Relaxed crystal structures

Cs2Ge2O3 (R-3m), relaxed in r2SCAN:
{"group": "R-3m", "cell": {"a": 5.908, "c": 16.547}, "sites": [["Cs", "3a", 0, 0, 0], ["Cs", "3b", 0, 0, 0.5], ["Ge", "6c", 0, 0, 0.2808], ["O", "9e", 0.5, 0, 0]]}

Cs2TlAsO3 (R3m), relaxed in r2SCAN:
{"group": "R3m", "cell": {"a": 6.261, "c": 15.779}, "sites": [["Cs", "3a", 0, 0, 0], ["Cs", "3a", 0, 0, 0.497], ["As", "3a", 0, 0, 0.2665], ["Tl", "3a", 0, 0, 0.7334], ["O", "9b", 0.4805, 0.5195, -0.0184]]}
